Relaxed structures from a DFT study of Al(C2H5)3Cl adsorbed on Al/Rh-terminated RhAl(110)

They can include metastable forms and reference structures, such as a clean host or a free molecule. Learned potentials proposed many of the starting structures, and made any amorphous part.

A slab (Al33C6ClH15Rh32), relaxed in rev-vdW-DF2 with the first 32 atoms held:
87
Lattice="10.3569 0 0 -3.4523 9.7646 0 0 0 27.5" pbc="T T F"
Rh 0.863 1.221 6
Al 3.452 1.221 6
Rh 6.042 1.221 6
Al 8.631 1.221 6
Al 0 3.662 6
Rh 2.589 3.662 6
Al 5.178 3.662 6
Rh 7.768 3.662 6
Rh -0.863 6.103 6
Al 1.726 6.103 6
Rh 4.315 6.103 6
Al 6.905 6.103 6
Al -1.726 8.544 6
Rh 0.863 8.544 6
Al 3.452 8.544 6
Rh 6.042 8.544 6
Al 0 0 8.114
Rh 2.589 0 8.114
Al 5.178 0 8.114
Rh 7.768 0 8.114
Rh -0.863 2.441 8.114
Al 1.726 2.441 8.114
Rh 4.315 2.441 8.114
Al 6.905 2.441 8.114
Al -1.726 4.882 8.114
Rh 0.863 4.882 8.114
Al 3.452 4.882 8.114
Rh 6.042 4.882 8.114
Rh -2.589 7.324 8.114
Al 0 7.324 8.114
Rh 2.589 7.324 8.114
Al 5.179 7.324 8.114
Rh 0.867 1.221 10.182
Al 3.454 1.221 10.246
Rh 6.045 1.216 10.186
Al 8.632 1.224 10.241
Al 0.002 3.664 10.24
Rh 2.591 3.656 10.182
Rh 7.752 3.672 10.193
Rh -0.885 6.121 10.196
Al 1.724 6.099 10.239
Rh 4.329 6.088 10.193
Rh 0.863 8.544 10.184
Al 3.451 8.544 10.244
Rh 6.055 8.538 10.197
Al 5.173 3.652 10.256
Al 6.907 6.104 10.278
Al -1.723 8.549 10.262
Rh -0.861 2.449 12.244
Rh 0.863 4.883 12.244
Rh 2.589 7.311 12.246
Rh 2.603 0.015 12.251
Rh 4.314 2.427 12.258
Rh 6.035 4.876 12.319
Rh -2.578 7.34 12.339
Rh 4.329 9.763 12.257
Al 0.008 0.039 12.389
Al 6.909 2.428 12.396
Al -1.695 4.873 12.398
Al 3.426 4.86 12.408
Al 0.025 7.316 12.411
Al 5.158 7.327 12.357
Al 1.728 9.759 12.431
Al 1.727 2.451 12.459
H 6.389 5.277 14.152
H 4.744 9.461 14.666
H 3.782 7.165 14.833
Cl -2.595 7.712 14.834
H 7.199 2.843 15.14
H 5.112 4.344 15.126
C 6.121 4.787 15.159
H 8.2 4.25 15.548
C 4.335 9.104 15.642
C 7.188 3.825 15.651
C 4.333 7.573 15.709
H 3.325 9.541 15.732
Al 6.059 6.622 16.049
H 4.968 9.566 16.416
H 3.719 7.25 16.575
H 7.032 3.615 16.722
H 7.828 6.225 17.863
C 6.814 6.661 17.884
H -2.888 8.756 17.948
H 6.21 5.975 18.507
C 6.851 8.055 18.531
H 5.845 8.496 18.605
H 7.266 8.032 19.553

A slab (Al33C6ClH15Rh32), relaxed in rev-vdW-DF2 with the first 32 atoms held:
87
Lattice="10.3569 0 0 -3.4523 9.7646 0 0 0 27.5" pbc="T T F"
Rh 0.863 1.221 6
Al 3.452 1.221 6
Rh 6.042 1.221 6
Al 8.631 1.221 6
Al 0 3.662 6
Rh 2.589 3.662 6
Al 5.178 3.662 6
Rh 7.768 3.662 6
Rh -0.863 6.103 6
Al 1.726 6.103 6
Rh 4.315 6.103 6
Al 6.905 6.103 6
Al -1.726 8.544 6
Rh 0.863 8.544 6
Al 3.452 8.544 6
Rh 6.042 8.544 6
Al 0 0 8.114
Rh 2.589 0 8.114
Al 5.178 0 8.114
Rh 7.768 0 8.114
Rh -0.863 2.441 8.114
Al 1.726 2.441 8.114
Rh 4.315 2.441 8.114
Al 6.905 2.441 8.114
Al -1.726 4.882 8.114
Rh 0.863 4.882 8.114
Al 3.452 4.882 8.114
Rh 6.042 4.882 8.114
Rh -2.589 7.324 8.114
Al 0 7.324 8.114
Rh 2.589 7.324 8.114
Al 5.179 7.324 8.114
Rh 0.837 1.237 10.189
Al 3.45 1.218 10.241
Rh 6.042 1.219 10.184
Rh 7.791 3.646 10.186
Rh 2.573 3.675 10.196
Al 5.183 3.663 10.239
Rh -0.843 6.09 10.2
Rh 4.312 6.107 10.179
Al 6.905 6.102 10.242
Al -1.728 8.547 10.242
Rh 0.866 8.542 10.18
Al 3.454 8.546 10.245
Rh 6.04 8.543 10.185
Al 8.627 1.215 10.273
Al -0.001 3.663 10.305
Al 1.727 6.104 10.26
Rh 2.584 0.002 12.244
Rh 4.316 2.445 12.243
Rh 6.045 4.883 12.243
Rh -2.587 7.322 12.249
Rh 2.597 7.336 12.247
Rh 0.881 4.898 12.347
Rh 4.303 9.749 12.26
Al 5.169 0.006 12.435
Al 1.736 2.418 12.373
Rh 9.474 2.419 12.411
Al 6.893 2.453 12.396
Al 3.493 4.884 12.386
Al 8.603 4.884 12.394
Al 5.187 7.319 12.442
Al -0.016 7.358 12.392
Al -3.447 9.75 12.408
C 9.401 2.458 14.615
H 0.014 1.962 14.824
H -0.947 3.548 14.817
Cl 1.16 5.242 14.907
H 8.189 0.712 15.098
H 2.224 1.535 15.243
H 7.3 2.244 15.167
C 8.273 1.772 15.384
H 3.847 3.462 15.425
Al 0.706 3.426 16.149
C 2.228 2.169 16.151
C 3.613 2.825 16.294
H 4.416 2.072 16.364
H 8.415 1.82 16.479
H 8.038 4.413 16.642
H -1.257 5.819 16.804
H 2.053 1.465 16.986
H 3.682 3.462 17.19
C -1.597 4.905 17.314
C -0.418 3.982 17.664
H -0.777 3.085 18.201
H 8.2 5.218 18.209
H 0.254 4.492 18.379

A slab (Al33C6ClH15Rh32), relaxed in rev-vdW-DF2 with the first 32 atoms held:
87
Lattice="10.3569 0 0 -3.4523 9.7646 0 0 0 27.5" pbc="T T F"
Rh 0.863 1.221 6
Al 3.452 1.221 6
Rh 6.042 1.221 6
Al 8.631 1.221 6
Al 0 3.662 6
Rh 2.589 3.662 6
Al 5.178 3.662 6
Rh 7.768 3.662 6
Rh -0.863 6.103 6
Al 1.726 6.103 6
Rh 4.315 6.103 6
Al 6.905 6.103 6
Al -1.726 8.544 6
Rh 0.863 8.544 6
Al 3.452 8.544 6
Rh 6.042 8.544 6
Al 0 0 8.114
Rh 2.589 0 8.114
Al 5.178 0 8.114
Rh 7.768 0 8.114
Rh -0.863 2.441 8.114
Al 1.726 2.441 8.114
Rh 4.315 2.441 8.114
Al 6.905 2.441 8.114
Al -1.726 4.882 8.114
Rh 0.863 4.882 8.114
Al 3.452 4.882 8.114
Rh 6.042 4.882 8.114
Rh -2.589 7.324 8.114
Al 0 7.324 8.114
Rh 2.589 7.324 8.114
Al 5.179 7.324 8.114
Rh 0.856 1.233 10.214
Al 3.448 1.224 10.239
Rh 6.041 1.218 10.178
Rh 2.575 3.664 10.214
Al 5.182 3.668 10.236
Rh 7.78 3.65 10.189
Rh -0.848 6.095 10.189
Rh 4.316 6.107 10.181
Al 6.904 6.103 10.241
Al -1.73 8.538 10.236
Rh 0.865 8.545 10.179
Al 3.454 8.543 10.24
Rh 6.038 8.542 10.181
Al 8.628 1.213 10.25
Al 0.003 3.66 10.265
Al 1.732 6.108 10.25
Rh 4.336 2.444 12.228
Rh 6.05 4.887 12.248
Rh 7.766 7.313 12.248
Rh -0.859 9.743 12.227
Rh 9.485 2.432 12.297
Rh 0.869 4.893 12.297
Rh 2.599 7.339 12.251
Rh 4.304 9.75 12.251
Al 6.893 2.444 12.408
Al 3.486 4.902 12.384
Al 8.607 4.899 12.393
Al -0.007 7.333 12.408
Al 6.896 9.726 12.385
Al 1.734 9.759 12.413
Al 5.186 7.318 12.471
Al 1.74 2.43 12.555
H -0.691 2.416 14.214
H 0.952 4.73 14.218
Cl 2.182 2.112 14.911
H 2.194 6.835 15.119
H 8.089 0.554 15.15
C 9.257 2.428 15.294
H 8.371 3.087 15.295
C 0.82 5.112 15.301
H -0.097 5.728 15.31
H 9.775 0.338 15.668
C 8.905 1.012 15.738
H 2.967 5.326 15.653
C 2.041 5.921 15.722
Al 0.507 3.305 16.117
H 8.584 1.02 16.793
H 1.935 6.239 16.772
H 3.102 2.647 17.867
C 0.933 2.944 18.018
H 0.688 1.885 18.216
H 2.641 4.297 18.308
C 2.378 3.237 18.45
H 0.227 3.527 18.639
H 2.549 3.003 19.514

A slab (Al33C6ClH15Rh32), relaxed in rev-vdW-DF2 with the first 32 atoms held:
87
Lattice="10.3569 0 0 -3.4523 9.7646 0 0 0 27.5" pbc="T T F"
Rh 0.863 1.221 6
Al 3.452 1.221 6
Rh 6.042 1.221 6
Al 8.631 1.221 6
Al 0 3.662 6
Rh 2.589 3.662 6
Al 5.178 3.662 6
Rh 7.768 3.662 6
Rh -0.863 6.103 6
Al 1.726 6.103 6
Rh 4.315 6.103 6
Al 6.905 6.103 6
Al -1.726 8.544 6
Rh 0.863 8.544 6
Al 3.452 8.544 6
Rh 6.042 8.544 6
Al 0 0 8.114
Rh 2.589 0 8.114
Al 5.178 0 8.114
Rh 7.768 0 8.114
Rh -0.863 2.441 8.114
Al 1.726 2.441 8.114
Rh 4.315 2.441 8.114
Al 6.905 2.441 8.114
Al -1.726 4.882 8.114
Rh 0.863 4.882 8.114
Al 3.452 4.882 8.114
Rh 6.042 4.882 8.114
Rh -2.589 7.324 8.114
Al 0 7.324 8.114
Rh 2.589 7.324 8.114
Al 5.179 7.324 8.114
Rh 0.86 1.224 10.182
Rh 6.034 1.224 10.174
Al 8.611 1.221 10.233
Rh 2.557 3.683 10.215
Al 5.178 3.664 10.231
Rh 7.763 3.674 10.179
Rh -0.818 6.078 10.245
Rh 4.315 6.108 10.179
Al -1.726 8.543 10.224
Rh 0.857 8.542 10.2
Al 3.449 8.545 10.239
Rh 6.04 8.539 10.18
Al 3.451 1.217 10.25
Al -0.004 3.666 10.274
Al 1.736 6.096 10.283
Al 6.905 6.109 10.255
Rh 7.733 0.003 12.247
Rh 9.437 2.442 12.239
Rh 4.311 2.46 12.234
Rh 6.032 4.881 12.247
Rh 2.51 0.012 12.263
Rh 2.608 7.346 12.267
Rh 7.731 7.405 12.25
Al 5.169 0.029 12.422
Al 10.26 0.043 12.379
Al 1.718 2.421 12.351
Al 6.877 2.431 12.439
Al 3.465 4.927 12.358
Al 8.592 4.889 12.397
Al 0.08 7.308 12.354
Rh 0.832 4.838 12.541
Al 5.179 7.343 12.461
Cl -1.232 8.123 14.307
H 1.151 2.663 14.434
C 1.389 3.748 14.545
H 3.527 3.284 14.584
Al 0.142 5.73 14.828
H 7.897 5.358 14.898
H 8.812 2.945 15.12
C 2.781 3.848 15.176
H 3.142 4.883 15.261
H 0.634 3.901 15.355
C -1.62 5.096 15.573
H 2.36 6.812 15.658
C 8.617 3.62 15.975
C 1.337 6.727 16.066
H 0.96 7.765 16.093
H 2.782 3.404 16.186
H 7.609 3.369 16.348
H -1.784 5.742 16.457
H -1.026 3.349 16.771
H 1.766 5.136 17.532
C 1.362 6.161 17.496
H 0.351 6.122 17.932
H 1.982 6.771 18.174

A slab (Al33C6ClH15Rh32), relaxed in rev-vdW-DF2 with the first 32 atoms held:
87
Lattice="10.3569 0 0 -3.4523 9.7646 0 0 0 27.5" pbc="T T F"
Rh 0.863 1.221 6
Al 3.452 1.221 6
Rh 6.042 1.221 6
Al 8.631 1.221 6
Al 0 3.662 6
Rh 2.589 3.662 6
Al 5.178 3.662 6
Rh 7.768 3.662 6
Rh -0.863 6.103 6
Al 1.726 6.103 6
Rh 4.315 6.103 6
Al 6.905 6.103 6
Al -1.726 8.544 6
Rh 0.863 8.544 6
Al 3.452 8.544 6
Rh 6.042 8.544 6
Al 0 0 8.114
Rh 2.589 0 8.114
Al 5.178 0 8.114
Rh 7.768 0 8.114
Rh -0.863 2.441 8.114
Al 1.726 2.441 8.114
Rh 4.315 2.441 8.114
Al 6.905 2.441 8.114
Al -1.726 4.882 8.114
Rh 0.863 4.882 8.114
Al 3.452 4.882 8.114
Rh 6.042 4.882 8.114
Rh -2.589 7.324 8.114
Al 0 7.324 8.114
Rh 2.589 7.324 8.114
Al 5.179 7.324 8.114
Rh 0.845 1.235 10.196
Al 3.451 1.218 10.239
Rh 6.056 1.21 10.194
Rh 2.587 3.663 10.183
Al 5.176 3.663 10.24
Rh 7.786 3.651 10.195
Rh -0.86 6.101 10.183
Al 1.726 6.103 10.247
Rh 4.311 6.104 10.183
Al 6.905 6.107 10.238
Al -1.725 8.544 10.24
Rh 0.865 8.539 10.184
Rh 6.024 8.556 10.193
Al 8.631 1.221 10.284
Al 0.001 3.666 10.262
Al 3.448 8.539 10.26
Rh 2.583 0.002 12.243
Rh 4.315 2.439 12.244
Rh 6.042 4.89 12.238
Rh -2.591 7.33 12.244
Rh -0.872 2.468 12.34
Rh 0.872 4.894 12.253
Rh 2.581 7.309 12.259
Rh 4.301 9.751 12.331
Al 1.754 2.433 12.401
Al 6.88 2.464 12.386
Al -1.739 4.918 12.404
Al 3.456 4.879 12.436
Al -0.009 7.329 12.45
Al 5.19 7.31 12.406
Al -3.431 9.75 12.396
Al 1.695 9.76 12.399
H 7.518 0.455 14.176
Cl -0.518 2.584 14.819
H 6.092 2.605 14.924
H 5.444 9.179 14.926
H 3.309 7.717 15.066
C 4.449 9.623 15.082
H 7.514 4.683 15.431
C 3.424 8.65 15.646
H 2.425 9.113 15.712
C 6.561 2.766 15.922
H 5.852 4.859 16.019
Al 8.158 1.597 16.124
C 6.777 4.27 16.141
H 5.79 2.394 16.627
H 3.716 8.356 16.669
H 0.7 0.746 17.11
H 7.165 4.478 17.151
H 6.546 9.132 17.442
C -0.074 0.371 17.799
C 9.074 1.316 17.861
H 9.378 2.298 18.265
H 8.323 0.925 18.572
H 0.406 0.236 18.782
